Relaxed structures from a DFT study of Hf on W's site beside an adatom of H in free-standing monolayer 2H-WS2

They can include metastable forms and reference structures, such as a clean host or a free molecule. Learned potentials proposed many of the starting structures, and made any amorphous part.

A slab (HHfS72W35, charge +2, net moment 1 μB), relaxed in r2SCAN+rVV10:
109
Lattice="19.0199 0 0 -9.5099 16.4717 0 0 0 19" pbc="T T F"
S 3.176 1.83 7.321
S 6.348 1.833 7.309
S 9.508 1.832 7.307
S 12.667 1.832 7.316
S 15.836 1.836 7.324
S 0.003 1.952 7.291
S -1.6 4.627 7.305
S 1.6 4.63 7.303
S 4.763 4.582 7.308
S 7.926 4.574 7.308
S 11.088 4.574 7.309
S 14.252 4.582 7.309
S -3.175 7.333 7.305
S 0 7.342 7.306
S 3.174 7.335 7.306
S 6.339 7.317 7.307
S 9.507 7.316 7.309
S 12.677 7.317 7.304
S -4.746 10.055 7.304
S -1.58 10.067 7.304
S 1.582 10.069 7.307
S 4.746 10.055 7.311
S 7.921 10.051 7.317
S 11.093 10.05 7.31
S -6.302 12.77 7.305
S -3.153 12.8 7.306
S 0.002 12.808 7.306
S 3.156 12.802 7.316
S 6.3 12.766 7.311
S 9.512 12.796 7.323
S -7.816 15.495 7.288
S -4.698 15.541 7.303
S 4.696 15.545 7.312
S -1.57 15.551 7.306
S 1.57 15.554 7.312
S 7.832 15.501 7.384
Hf 0.064 0.028 8.854
W 6.367 0 8.873
W 9.506 0.003 8.876
W 12.647 0 8.885
W 15.73 0.006 8.889
W 4.758 2.747 8.872
W 7.93 2.746 8.874
W 11.083 2.746 8.877
W -1.601 2.817 8.872
W 1.601 2.823 8.871
W 14.256 2.753 8.879
W 0 5.519 8.872
W 3.185 5.513 8.873
W 6.343 5.492 8.874
W 9.507 5.489 8.874
W 12.672 5.495 8.873
W 15.832 5.512 8.873
W -1.587 8.247 8.872
W 1.586 8.246 8.874
W 4.755 8.232 8.876
W 7.921 8.223 8.877
W 11.096 8.224 8.873
W 14.262 8.234 8.871
W -3.16 10.972 8.872
W 0 10.981 8.874
W 3.161 10.971 8.879
W 6.325 10.953 8.885
W 9.513 10.968 8.879
W 12.69 10.955 8.873
W 7.871 13.618 8.889
W -7.87 13.673 8.873
W -4.732 13.711 8.872
W -1.575 13.721 8.874
W 1.573 13.722 8.878
W 4.735 13.714 8.885
W -6.261 16.448 8.871
S 3.176 1.829 10.422
S 6.347 1.834 10.437
S 9.505 1.833 10.444
S 12.663 1.84 10.444
S 0.003 1.946 10.446
S 15.837 1.853 10.436
S -1.599 4.627 10.439
S 1.599 4.628 10.441
S 4.762 4.581 10.438
S 7.926 4.574 10.439
S 11.088 4.577 10.439
S 14.252 4.589 10.439
S -3.175 7.334 10.439
S -0.001 7.341 10.439
S 3.172 7.332 10.442
S 6.339 7.314 10.444
S 9.51 7.314 10.44
S 12.678 7.318 10.44
S 4.74 10.048 10.448
S 7.925 10.044 10.444
S 11.099 10.047 10.439
S -4.745 10.055 10.439
S -1.582 10.066 10.441
S 1.578 10.066 10.444
S -6.301 12.771 10.44
S -3.155 12.799 10.438
S -0.002 12.806 10.444
S 3.15 12.798 10.445
S 9.527 12.789 10.437
S -4.7 15.541 10.441
S 7.836 15.502 10.383
S -1.573 15.55 10.442
S 1.56 15.552 10.447
S 6.292 12.758 10.463
S -7.821 15.498 10.45
S 4.685 15.541 10.463
H 7.612 15.374 11.712

A slab (HHfS72W35, charge +2, net moment 3 μB), relaxed in r2SCAN+rVV10:
109
Lattice="19.0199 0 0 -9.5099 16.4717 0 0 0 19" pbc="T T F"
S 3.173 1.831 7.321
S 6.348 1.833 7.308
S 9.508 1.83 7.305
S 12.667 1.833 7.314
S 15.84 1.838 7.322
S 0.002 1.95 7.289
S -1.6 4.625 7.303
S 1.599 4.628 7.301
S 4.762 4.58 7.308
S 7.925 4.575 7.307
S 11.089 4.575 7.308
S 14.252 4.581 7.309
S -3.175 7.332 7.304
S 0 7.339 7.306
S 3.173 7.333 7.305
S 6.34 7.317 7.305
S 9.507 7.315 7.308
S 12.676 7.318 7.303
S -4.747 10.055 7.304
S -1.581 10.067 7.302
S 1.582 10.068 7.305
S 4.747 10.054 7.31
S 7.922 10.052 7.315
S 11.094 10.051 7.309
S -6.304 12.772 7.303
S -3.154 12.8 7.306
S 0.001 12.807 7.304
S 3.156 12.802 7.314
S 6.303 12.767 7.308
S 9.513 12.797 7.323
S -7.819 15.497 7.289
S -4.702 15.541 7.301
S 4.699 15.545 7.308
S -1.572 15.551 7.305
S 1.571 15.554 7.31
S 7.835 15.504 7.378
Hf 0.063 0.035 8.861
W 6.365 0 8.873
W 9.506 0.002 8.874
W 12.651 -0.001 8.882
W 15.733 0.004 8.888
W 4.758 2.746 8.873
W 7.93 2.745 8.873
W 11.083 2.746 8.875
W -1.603 2.819 8.874
W 1.603 2.824 8.873
W 14.255 2.752 8.878
W -0.001 5.515 8.872
W 3.183 5.51 8.873
W 6.343 5.493 8.873
W 9.507 5.488 8.873
W 12.672 5.496 8.872
W 15.834 5.51 8.872
W -1.587 8.246 8.871
W 1.586 8.246 8.873
W 4.755 8.23 8.875
W 7.92 8.224 8.876
W 11.096 8.225 8.873
W 14.261 8.233 8.871
W -3.161 10.972 8.871
W -0.001 10.98 8.872
W 3.161 10.971 8.876
W 6.326 10.955 8.883
W 9.512 10.968 8.879
W 12.69 10.956 8.873
W 7.871 13.621 8.888
W -7.87 13.672 8.874
W -4.734 13.712 8.872
W -1.575 13.721 8.872
W 1.572 13.722 8.876
W 4.736 13.714 8.882
W -6.262 16.446 8.873
S 3.174 1.832 10.424
S 6.348 1.833 10.437
S 9.505 1.831 10.443
S 12.662 1.839 10.443
S 15.839 1.854 10.437
S -1.599 4.627 10.442
S 1.598 4.628 10.443
S 4.762 4.579 10.437
S 7.925 4.574 10.438
S 11.089 4.577 10.438
S 14.252 4.587 10.439
S -3.175 7.334 10.438
S -0.001 7.339 10.438
S 3.171 7.332 10.441
S 6.339 7.315 10.443
S 9.509 7.313 10.439
S 12.677 7.318 10.44
S 4.741 10.048 10.445
S 7.924 10.045 10.443
S 11.099 10.047 10.439
S -4.745 10.054 10.438
S -1.582 10.067 10.44
S 1.579 10.066 10.443
S -6.302 12.771 10.442
S -3.154 12.8 10.438
S -0.002 12.805 10.442
S 3.15 12.799 10.442
S 9.526 12.789 10.437
S -4.702 15.54 10.444
S 7.836 15.505 10.384
S -1.574 15.551 10.441
S 1.563 15.552 10.445
S 0.003 1.949 10.454
S 6.293 12.76 10.462
S -7.82 15.498 10.455
S 4.687 15.54 10.462
H 7.602 15.369 11.711

A slab (HHfS72W35, charge +2, net moment 1 μB), relaxed in r2SCAN+rVV10:
109
Lattice="19.0199 0 0 -9.5099 16.4717 0 0 0 19" pbc="T T F"
S 3.186 1.83 7.722
S 6.353 1.832 7.708
S 9.514 1.828 7.695
S 12.678 1.831 7.696
S 15.865 1.824 7.715
S 0.003 1.923 7.697
S -1.593 4.629 7.691
S 1.605 4.614 7.697
S 4.768 4.578 7.7
S 7.931 4.574 7.695
S 11.1 4.574 7.696
S 14.264 4.574 7.696
S -3.171 7.336 7.696
S 0.003 7.339 7.694
S 3.174 7.333 7.691
S 6.346 7.32 7.694
S 9.515 7.314 7.694
S 12.681 7.319 7.695
S -4.747 10.061 7.701
S -1.588 10.073 7.698
S 1.581 10.07 7.694
S 4.748 10.056 7.691
S 7.926 10.055 7.701
S 11.101 10.055 7.707
S -6.329 12.788 7.729
S -3.17 12.812 7.716
S -0.006 12.808 7.699
S 3.154 12.8 7.695
S 6.323 12.779 7.703
S 9.519 12.791 7.723
S -7.816 15.497 7.723
S 4.707 15.534 7.695
S 7.843 15.509 7.695
S -4.724 15.552 7.726
S -1.578 15.552 7.703
S 1.573 15.551 7.698
Hf -9.47 16.439 9.247
W 3.24 0.024 9.302
W 6.368 0.004 9.278
W 9.511 -0.001 9.265
W 12.662 0.004 9.261
W 4.768 2.75 9.274
W 7.942 2.749 9.264
W 11.093 2.742 9.26
W 14.277 2.736 9.26
W -1.585 2.829 9.26
W 1.605 2.798 9.269
W 0.008 5.513 9.26
W 3.189 5.515 9.261
W 6.348 5.494 9.26
W 9.515 5.486 9.259
W 12.685 5.493 9.26
W 15.836 5.508 9.26
W -4.755 8.233 9.264
W -1.582 8.249 9.262
W 1.587 8.247 9.259
W 4.757 8.233 9.259
W 7.931 8.227 9.26
W 11.096 8.222 9.264
W -6.325 10.954 9.278
W -3.168 10.977 9.272
W -0.001 10.979 9.264
W 3.166 10.975 9.26
W 6.324 10.955 9.263
W 9.512 10.958 9.275
W -4.744 13.716 9.289
W -1.577 13.725 9.272
W 1.574 13.719 9.263
W 4.737 13.704 9.263
W 7.906 13.689 9.273
W 11.095 13.659 9.305
W 6.269 16.432 9.262
S 6.363 1.843 10.835
S 9.518 1.831 10.83
S 12.678 1.832 10.824
S 15.863 1.826 10.806
S 0.006 1.936 10.833
S 3.191 1.862 10.844
S -1.593 4.63 10.829
S 1.604 4.623 10.828
S 4.769 4.591 10.828
S 7.933 4.578 10.827
S 11.1 4.574 10.823
S 14.264 4.574 10.823
S -3.17 7.332 10.826
S 0.005 7.338 10.826
S 3.174 7.335 10.827
S 6.345 7.32 10.825
S 9.513 7.31 10.828
S 12.681 7.313 10.829
S -4.741 10.047 10.84
S 7.915 10.045 10.829
S 11.098 10.04 10.836
S -1.581 10.067 10.833
S 1.584 10.068 10.828
S 4.746 10.053 10.829
S -3.155 12.803 10.842
S 0.002 12.805 10.834
S 3.155 12.798 10.828
S 6.314 12.775 10.828
S 9.494 12.767 10.85
S 4.706 15.535 10.829
S 7.834 15.502 10.838
S -1.564 15.554 10.839
S 1.577 15.552 10.827
S -6.313 12.755 10.853
S -4.69 15.556 10.854
S -7.705 15.429 10.997
H -8.884 16.12 11.309

A slab (HHfS72W35, net moment 1 μB), relaxed in r2SCAN+rVV10:
109
Lattice="19.0199 0 0 -9.5099 16.4717 0 0 0 19" pbc="T T F"
S 3.167 1.827 7.339
S 6.346 1.831 7.323
S 9.51 1.831 7.325
S 12.67 1.83 7.332
S 15.834 1.841 7.334
S 0.009 1.943 7.298
S -1.599 4.61 7.325
S 1.596 4.631 7.315
S 4.76 4.578 7.323
S 7.925 4.574 7.326
S 11.091 4.575 7.326
S 14.257 4.581 7.328
S -3.173 7.331 7.32
S -0.001 7.338 7.32
S 3.173 7.334 7.322
S 6.341 7.318 7.325
S 9.509 7.316 7.326
S 12.678 7.318 7.326
S -4.746 10.056 7.32
S -1.581 10.067 7.321
S 1.584 10.068 7.321
S 4.748 10.057 7.324
S 7.921 10.055 7.331
S 11.097 10.054 7.327
S -6.315 12.78 7.324
S -3.154 12.799 7.32
S 0.003 12.807 7.321
S 3.16 12.804 7.326
S 6.315 12.778 7.326
S 9.512 12.79 7.333
S -7.822 15.506 7.298
S -4.7 15.537 7.314
S 7.837 15.505 7.349
S -1.57 15.551 7.322
S 1.575 15.553 7.324
S 4.715 15.55 7.326
Hf 0.024 0.013 8.861
W 6.364 -0.002 8.886
W 9.51 -0.001 8.889
W 15.766 0.017 8.897
W 4.756 2.745 8.885
W 7.926 2.744 8.888
W 11.088 2.748 8.892
W -1.605 2.785 8.889
W 1.592 2.828 8.883
W 14.254 2.753 8.894
W -3.179 5.513 8.888
W -0.001 5.517 8.886
W 3.182 5.51 8.886
W 6.34 5.491 8.888
W 9.509 5.488 8.89
W 12.674 5.491 8.89
W -4.753 8.235 8.888
W -1.586 8.243 8.886
W 1.584 8.245 8.887
W 4.756 8.234 8.889
W 7.925 8.226 8.891
W 11.094 8.228 8.889
W -6.324 10.96 8.887
W -3.163 10.974 8.886
W 0.001 10.98 8.887
W 3.164 10.974 8.89
W 6.324 10.959 8.895
W 9.512 10.966 8.894
W 7.899 13.643 8.897
W -7.899 13.687 8.888
W -4.731 13.71 8.885
W -1.576 13.719 8.886
W 1.578 13.723 8.89
W 4.737 13.715 8.891
W -6.264 16.434 8.882
W 3.144 16.467 8.895
S 3.165 1.826 10.428
S 6.343 1.83 10.45
S -1.596 4.611 10.45
S 4.758 4.576 10.45
S -6.313 12.782 10.448
S 7.839 15.506 10.412
S 9.506 1.83 10.454
S 12.666 1.834 10.456
S 0.008 1.936 10.461
S 15.837 1.854 10.455
S 1.595 4.628 10.455
S 7.924 4.573 10.451
S 11.091 4.577 10.454
S 14.258 4.587 10.453
S -3.171 7.333 10.454
S -0.001 7.338 10.452
S 3.171 7.332 10.452
S 6.339 7.316 10.454
S 9.51 7.315 10.454
S 12.679 7.319 10.452
S -4.744 10.057 10.454
S -1.582 10.067 10.451
S 1.581 10.067 10.454
S 4.742 10.052 10.458
S 7.922 10.05 10.456
S 11.103 10.053 10.452
S -3.155 12.8 10.451
S 0 12.806 10.454
S 3.156 12.802 10.454
S 6.306 12.771 10.464
S 9.525 12.786 10.454
S -7.828 15.508 10.46
S -4.703 15.537 10.454
S 4.705 15.545 10.464
S -1.574 15.55 10.452
S 1.568 15.55 10.458
H 7.488 15.303 11.702

A slab (HHfS72W35, net moment 1 μB), relaxed in r2SCAN+rVV10:
109
Lattice="19.0199 0 0 -9.5099 16.4717 0 0 0 19" pbc="T T F"
S 3.185 1.834 7.747
S 6.349 1.83 7.734
S 9.512 1.829 7.725
S 12.679 1.83 7.724
S 15.862 1.823 7.743
S -0.001 1.922 7.71
S -1.59 4.622 7.718
S 1.601 4.601 7.729
S 4.763 4.578 7.73
S 7.93 4.575 7.725
S 11.098 4.573 7.725
S 14.265 4.576 7.724
S -3.171 7.333 7.725
S 0.002 7.335 7.724
S 3.173 7.331 7.721
S 6.343 7.319 7.724
S 9.513 7.316 7.725
S 12.682 7.32 7.725
S -4.75 10.064 7.73
S -1.587 10.073 7.727
S 1.58 10.068 7.723
S 4.748 10.058 7.721
S 7.926 10.058 7.73
S 11.1 10.058 7.734
S -3.174 12.813 7.741
S -0.007 12.809 7.727
S 3.158 12.802 7.723
S 6.325 12.784 7.729
S 9.515 12.796 7.747
S -7.828 15.501 7.733
S 4.712 15.537 7.717
S 7.844 15.511 7.71
S -1.581 15.553 7.73
S 1.574 15.551 7.725
S -6.333 12.795 7.751
S -4.737 15.558 7.751
W 3.217 0.025 9.325
W 6.364 0.001 9.303
W 9.51 -0.001 9.291
W 7.934 2.748 9.292
W 11.096 2.743 9.287
W 14.268 2.743 9.287
W -1.585 2.821 9.288
W 1.614 2.779 9.299
W 4.771 2.752 9.301
W -3.177 5.506 9.288
W 0.004 5.512 9.289
W 3.18 5.512 9.29
W 6.348 5.492 9.289
W 9.514 5.488 9.288
W 12.683 5.49 9.287
W -4.754 8.235 9.291
W -1.584 8.246 9.29
W 1.587 8.243 9.288
W 4.755 8.236 9.287
W 7.927 8.228 9.289
W 11.096 8.226 9.292
W -3.168 10.979 9.298
W -0.002 10.982 9.291
W 3.165 10.975 9.288
W 6.326 10.961 9.29
W 9.511 10.964 9.301
W 12.69 10.96 9.303
W -4.748 13.722 9.312
W -1.582 13.725 9.298
W 1.576 13.72 9.289
W 4.738 13.712 9.289
W 7.91 13.684 9.298
W 11.096 13.673 9.325
W 6.274 16.433 9.288
Hf -9.48 16.454 9.271
W 3.153 16.47 9.288
S 15.859 1.824 10.832
S 11.099 4.573 10.85
S 6.359 1.838 10.862
S 9.516 1.831 10.854
S 12.68 1.831 10.85
S 0.001 1.934 10.872
S 3.193 1.863 10.873
S -1.591 4.623 10.859
S 1.6 4.61 10.856
S 4.765 4.59 10.855
S 7.932 4.578 10.853
S 14.264 4.575 10.85
S -3.17 7.33 10.853
S 0.003 7.336 10.853
S 3.173 7.333 10.855
S 6.342 7.319 10.851
S 9.511 7.313 10.853
S 12.682 7.315 10.854
S 7.917 10.05 10.855
S 11.098 10.045 10.862
S -4.745 10.053 10.863
S -1.581 10.068 10.858
S 1.583 10.067 10.853
S 4.745 10.057 10.855
S -6.319 12.765 10.877
S -3.16 12.805 10.866
S 0 12.807 10.858
S 3.158 12.801 10.853
S 6.317 12.781 10.855
S 9.492 12.775 10.873
S 4.71 15.538 10.858
S 7.835 15.503 10.871
S -4.704 15.561 10.877
S -1.568 15.554 10.863
S 1.577 15.552 10.853
S -7.724 15.441 11.015
H -8.92 16.138 11.29

A slab (HHfS72W35, charge +1), relaxed in r2SCAN+rVV10:
109
Lattice="19.0199 0 0 -9.5099 16.4717 0 0 0 19" pbc="T T F"
S 3.185 1.838 7.323
S 6.349 1.83 7.32
S 9.506 1.831 7.321
S 12.668 1.832 7.33
S 15.837 1.836 7.335
S -0.004 1.95 7.295
S -1.599 4.626 7.319
S 1.6 4.616 7.321
S 4.76 4.583 7.32
S 7.926 4.575 7.319
S 11.089 4.573 7.322
S 14.252 4.582 7.321
S -3.174 7.332 7.318
S 0 7.34 7.317
S 3.172 7.334 7.316
S 6.339 7.316 7.321
S 9.506 7.315 7.321
S 12.677 7.318 7.319
S -4.746 10.055 7.318
S -1.58 10.068 7.317
S 1.582 10.067 7.32
S 4.744 10.053 7.324
S 7.921 10.053 7.329
S 11.095 10.05 7.321
S -6.301 12.772 7.317
S -3.153 12.8 7.317
S 0 12.807 7.32
S 3.155 12.802 7.329
S 6.298 12.764 7.321
S 9.51 12.796 7.335
S -7.823 15.491 7.295
S -4.711 15.548 7.32
S 4.694 15.543 7.321
S -1.571 15.551 7.316
S 1.569 15.552 7.324
S 7.836 15.504 7.394
Hf 0.075 0.042 8.866
W 9.505 0 8.888
W 15.73 0.003 8.896
W 4.763 2.749 8.882
W 7.926 2.748 8.885
W 11.084 2.746 8.889
W -1.6 2.814 8.884
W 1.608 2.79 8.881
W 14.256 2.755 8.89
W 0.001 5.52 8.883
W 3.181 5.515 8.883
W 6.343 5.488 8.884
W 9.507 5.488 8.885
W 12.671 5.494 8.885
W 15.833 5.51 8.885
W -1.586 8.245 8.884
W 1.586 8.242 8.885
W 4.754 8.231 8.887
W 7.921 8.225 8.888
W 11.094 8.226 8.885
W 14.264 8.234 8.884
W -3.161 10.974 8.884
W 0 10.98 8.886
W 3.161 10.971 8.89
W 6.322 10.952 8.895
W 9.515 10.968 8.89
W 12.689 10.955 8.884
W 7.867 13.619 8.896
W -7.869 13.677 8.883
W -4.729 13.711 8.883
W -1.579 13.723 8.885
W 1.573 13.722 8.89
W 4.734 13.713 8.895
W -6.288 16.469 8.881
W -3.142 16.467 8.883
W 3.136 16.469 8.896
S 3.184 1.837 10.44
S 6.347 1.83 10.446
S 15.838 1.85 10.445
S -1.597 4.626 10.448
S 1.599 4.613 10.444
S 4.759 4.581 10.447
S -3.174 7.333 10.45
S -4.746 10.056 10.449
S -6.301 12.774 10.448
S 9.522 12.791 10.444
S -4.714 15.549 10.443
S 7.839 15.506 10.383
S 9.502 1.832 10.452
S 12.664 1.839 10.454
S -0.003 1.945 10.464
S 7.925 4.575 10.45
S 11.088 4.576 10.451
S 14.252 4.588 10.451
S -0.001 7.338 10.451
S 3.17 7.33 10.454
S 6.339 7.312 10.452
S 9.508 7.314 10.45
S 12.678 7.319 10.45
S 4.739 10.046 10.458
S 7.926 10.047 10.453
S 11.1 10.048 10.451
S -1.582 10.067 10.451
S 1.579 10.064 10.454
S -3.155 12.8 10.451
S -0.005 12.806 10.454
S 3.15 12.799 10.456
S 6.292 12.758 10.473
S -7.826 15.494 10.464
S 4.686 15.541 10.472
S -1.576 15.551 10.454
S 1.56 15.551 10.459
H 7.594 15.363 11.705

A slab (HHfS72W35, charge +1, net moment 2 μB), relaxed in r2SCAN+rVV10:
109
Lattice="19.0199 0 0 -9.5099 16.4717 0 0 0 19" pbc="T T F"
S 3.185 1.838 7.323
S 6.349 1.829 7.32
S 9.506 1.831 7.321
S 12.669 1.832 7.329
S 15.837 1.836 7.334
S -0.005 1.949 7.294
S -1.598 4.625 7.318
S 1.6 4.615 7.321
S 4.76 4.583 7.32
S 7.926 4.575 7.319
S 11.089 4.573 7.321
S 14.253 4.582 7.321
S -3.174 7.332 7.317
S 0 7.339 7.316
S 3.173 7.334 7.316
S 6.339 7.316 7.321
S 9.506 7.316 7.322
S 12.678 7.318 7.318
S -4.747 10.056 7.317
S -1.58 10.068 7.316
S 1.582 10.066 7.32
S 4.744 10.053 7.323
S 7.922 10.054 7.329
S 11.095 10.051 7.321
S -6.302 12.773 7.317
S -3.153 12.8 7.316
S -0.001 12.808 7.319
S 3.156 12.802 7.328
S 6.299 12.765 7.32
S 9.509 12.797 7.335
S -7.824 15.491 7.295
S -4.713 15.548 7.321
S 4.696 15.544 7.32
S -1.572 15.551 7.316
S 1.569 15.552 7.323
S 7.837 15.504 7.389
Hf 0.072 0.041 8.866
W 9.506 0 8.887
W 15.733 0.003 8.896
W 4.763 2.75 8.883
W 7.925 2.748 8.885
W 11.084 2.746 8.888
W -1.599 2.813 8.884
W 1.608 2.788 8.881
W 14.257 2.755 8.89
W 0.001 5.52 8.883
W 3.181 5.515 8.884
W 6.343 5.488 8.885
W 9.508 5.488 8.885
W 12.672 5.494 8.885
W 15.834 5.51 8.884
W -4.756 8.234 8.883
W -1.586 8.245 8.883
W 1.585 8.242 8.885
W 4.754 8.231 8.887
W 7.92 8.225 8.888
W 11.095 8.226 8.885
W -3.161 10.974 8.883
W 0 10.981 8.885
W 3.16 10.971 8.89
W 6.323 10.953 8.895
W 9.515 10.968 8.89
W 12.689 10.956 8.884
W 7.868 13.622 8.896
W -7.87 13.678 8.884
W -4.729 13.711 8.883
W -1.579 13.723 8.885
W 1.573 13.722 8.889
W 4.735 13.714 8.894
W -6.29 16.47 8.881
W -3.143 16.467 8.883
W 3.137 16.469 8.895
S 3.185 1.837 10.441
S 6.347 1.829 10.447
S 15.839 1.85 10.445
S -1.596 4.625 10.449
S 1.599 4.613 10.444
S 4.759 4.581 10.447
S -3.173 7.332 10.449
S 12.679 7.319 10.45
S -4.746 10.056 10.449
S -6.301 12.775 10.45
S 9.522 12.792 10.445
S -4.715 15.549 10.444
S 7.84 15.507 10.385
S 9.503 1.832 10.452
S 12.665 1.839 10.453
S -0.004 1.945 10.465
S 7.926 4.575 10.451
S 11.089 4.576 10.45
S 14.253 4.588 10.451
S -0.002 7.338 10.451
S 3.17 7.331 10.454
S 6.339 7.312 10.452
S 9.508 7.314 10.45
S 4.739 10.047 10.458
S 7.926 10.048 10.453
S 11.1 10.048 10.451
S -1.582 10.067 10.451
S 1.578 10.064 10.453
S -3.155 12.8 10.451
S -0.005 12.806 10.453
S 3.15 12.799 10.455
S 6.292 12.759 10.473
S -7.827 15.494 10.465
S 4.687 15.541 10.472
S -1.575 15.551 10.454
S 1.561 15.551 10.457
H 7.584 15.357 11.706

A slab (HHfS72W35, charge +1), relaxed in r2SCAN+rVV10:
109
Lattice="19.0199 0 0 -9.5099 16.4717 0 0 0 19" pbc="T T F"
S 3.191 1.837 7.726
S 6.354 1.83 7.713
S 9.511 1.829 7.703
S 12.68 1.833 7.703
S 15.871 1.819 7.725
S -0.003 1.924 7.703
S -1.59 4.635 7.696
S 1.606 4.607 7.71
S 4.764 4.579 7.708
S 7.932 4.577 7.702
S 11.101 4.573 7.704
S 14.263 4.575 7.703
S -3.17 7.335 7.705
S 0.001 7.34 7.702
S 3.174 7.335 7.698
S 6.346 7.318 7.703
S 9.513 7.314 7.702
S 12.682 7.321 7.703
S -4.749 10.062 7.709
S -1.587 10.076 7.706
S 1.581 10.068 7.702
S 4.745 10.055 7.697
S 7.927 10.057 7.708
S 11.103 10.054 7.712
S -6.331 12.793 7.735
S -3.171 12.812 7.721
S -0.009 12.809 7.706
S 3.154 12.801 7.701
S 6.324 12.778 7.709
S 9.515 12.789 7.725
S -7.821 15.497 7.717
S 4.701 15.532 7.695
S 7.842 15.513 7.702
S -4.734 15.558 7.735
S -1.579 15.554 7.709
S 1.573 15.551 7.705
W 3.219 0.036 9.306
W 6.367 0.002 9.283
W 9.512 0 9.27
W 12.662 0.004 9.266
W 11.094 2.74 9.267
W 14.279 2.737 9.266
W -1.58 2.84 9.267
W 1.611 2.779 9.277
W 4.777 2.752 9.28
W 7.937 2.753 9.271
W 0.008 5.515 9.268
W 3.184 5.521 9.269
W 6.348 5.49 9.267
W 9.517 5.487 9.267
W 12.684 5.494 9.267
W 15.837 5.504 9.267
W -4.754 8.235 9.271
W 1.587 8.243 9.267
W 4.757 8.235 9.266
W 7.929 8.23 9.267
W 11.094 8.222 9.271
W -1.583 8.252 9.269
W -6.328 10.957 9.283
W -3.169 10.977 9.278
W 0 10.981 9.271
W 3.165 10.976 9.266
W 6.321 10.954 9.268
W 9.515 10.959 9.28
W -4.742 13.719 9.292
W -1.581 13.728 9.278
W 1.573 13.717 9.269
W 4.738 13.707 9.267
W 7.909 13.688 9.276
W 11.088 13.666 9.305
Hf -9.457 16.441 9.255
W 6.26 16.42 9.266
S 6.365 1.839 10.842
S 9.515 1.831 10.835
S 12.681 1.833 10.829
S 15.869 1.819 10.806
S -0.001 1.937 10.84
S -1.591 4.635 10.838
S 1.605 4.615 10.832
S 4.766 4.592 10.834
S 7.934 4.581 10.834
S 11.101 4.572 10.829
S 14.263 4.573 10.829
S -3.169 7.331 10.832
S 0.003 7.339 10.834
S 3.175 7.337 10.835
S 6.345 7.318 10.83
S 9.51 7.311 10.833
S 12.682 7.316 10.835
S 7.917 10.049 10.833
S 11.1 10.041 10.842
S -4.744 10.051 10.845
S -1.581 10.07 10.839
S 1.585 10.067 10.833
S 4.744 10.054 10.835
S -3.157 12.804 10.847
S -0.001 12.806 10.839
S 3.156 12.8 10.833
S 6.316 12.775 10.831
S 4.701 15.532 10.837
S 7.832 15.504 10.839
S -1.566 15.556 10.844
S 1.577 15.551 10.831
S 3.198 1.868 10.853
S -6.317 12.763 10.853
S 9.491 12.768 10.852
S -4.701 15.562 10.853
S -7.712 15.433 10.999
H -8.896 16.12 11.305

A slab (HHfS72W35, charge +1, net moment 2 μB), relaxed in HSE06:
109
Lattice="18.9535 0 0 -9.4768 16.4142 0 0 0 19" pbc="T T F"
S 3.177 1.834 7.328
S 6.328 1.824 7.327
S 9.472 1.825 7.327
S 12.623 1.827 7.336
S 15.784 1.831 7.346
S -0.007 1.952 7.3
S -1.593 4.616 7.322
S 1.595 4.596 7.328
S 4.744 4.567 7.327
S 7.898 4.56 7.325
S 11.05 4.558 7.328
S 14.202 4.568 7.327
S -3.163 7.308 7.325
S 0.001 7.313 7.324
S 3.161 7.306 7.323
S 6.317 7.29 7.327
S 9.473 7.29 7.328
S 12.633 7.293 7.325
S -4.729 10.021 7.325
S -1.575 10.033 7.324
S 1.576 10.031 7.327
S 4.726 10.016 7.33
S 7.894 10.018 7.335
S 11.057 10.016 7.327
S -6.275 12.726 7.322
S 6.273 12.718 7.325
S -3.143 12.758 7.324
S -0.001 12.763 7.327
S 3.143 12.757 7.336
S 9.478 12.754 7.346
S -7.788 15.431 7.299
S -4.698 15.497 7.328
S -1.568 15.498 7.323
S 1.561 15.499 7.331
S 4.674 15.488 7.325
S 7.806 15.449 7.404
Hf 0.088 0.049 8.876
W 3.21 0.006 8.886
W 9.47 0.001 8.89
W 4.749 2.741 8.886
W 7.899 2.739 8.887
W 11.045 2.737 8.89
W 14.204 2.749 8.892
W -1.593 2.819 8.888
W 1.61 2.776 8.886
W 0 5.499 8.886
W 3.169 5.495 8.887
W 6.322 5.47 8.887
W 9.474 5.469 8.887
W 12.627 5.475 8.887
W 15.778 5.492 8.887
W -1.58 8.217 8.886
W 1.58 8.213 8.888
W 4.736 8.201 8.889
W 7.893 8.196 8.89
W 11.056 8.198 8.887
W 14.213 8.206 8.886
W -3.15 10.937 8.886
W -0.001 10.942 8.888
W 3.149 10.932 8.892
W 6.299 10.915 8.897
W 9.483 10.926 8.892
W 12.645 10.918 8.887
W -7.831 13.625 8.887
W 7.83 13.567 8.9
W -4.714 13.664 8.886
W -1.573 13.676 8.888
W 1.565 13.675 8.892
W 4.716 13.665 8.898
W -3.132 16.411 8.887
W 3.125 16.412 8.898
W 6.189 16.412 8.901
S 3.178 1.834 10.443
S 6.326 1.825 10.445
S 9.469 1.826 10.45
S 15.783 1.846 10.441
S 1.595 4.595 10.444
S 4.744 4.566 10.446
S 7.898 4.56 10.448
S 11.049 4.561 10.447
S 14.202 4.574 10.45
S -3.163 7.309 10.447
S 0 7.312 10.449
S 6.317 7.287 10.45
S 9.475 7.288 10.447
S 12.634 7.294 10.448
S -4.728 10.02 10.447
S -1.577 10.032 10.449
S 11.062 10.012 10.449
S 9.491 12.746 10.44
S -3.144 12.757 10.449
S 7.807 15.449 10.381
S -4.699 15.497 10.444
S 12.619 1.834 10.451
S -0.006 1.95 10.471
S -1.592 4.617 10.452
S 3.159 7.304 10.452
S 1.572 10.028 10.452
S 4.721 10.01 10.455
S 7.898 10.011 10.451
S -6.274 12.727 10.452
S 6.265 12.71 10.474
S -0.005 12.761 10.452
S 3.137 12.753 10.453
S -7.789 15.433 10.472
S -1.571 15.497 10.452
S 1.553 15.497 10.455
S 4.663 15.484 10.474
H 7.567 15.309 11.701
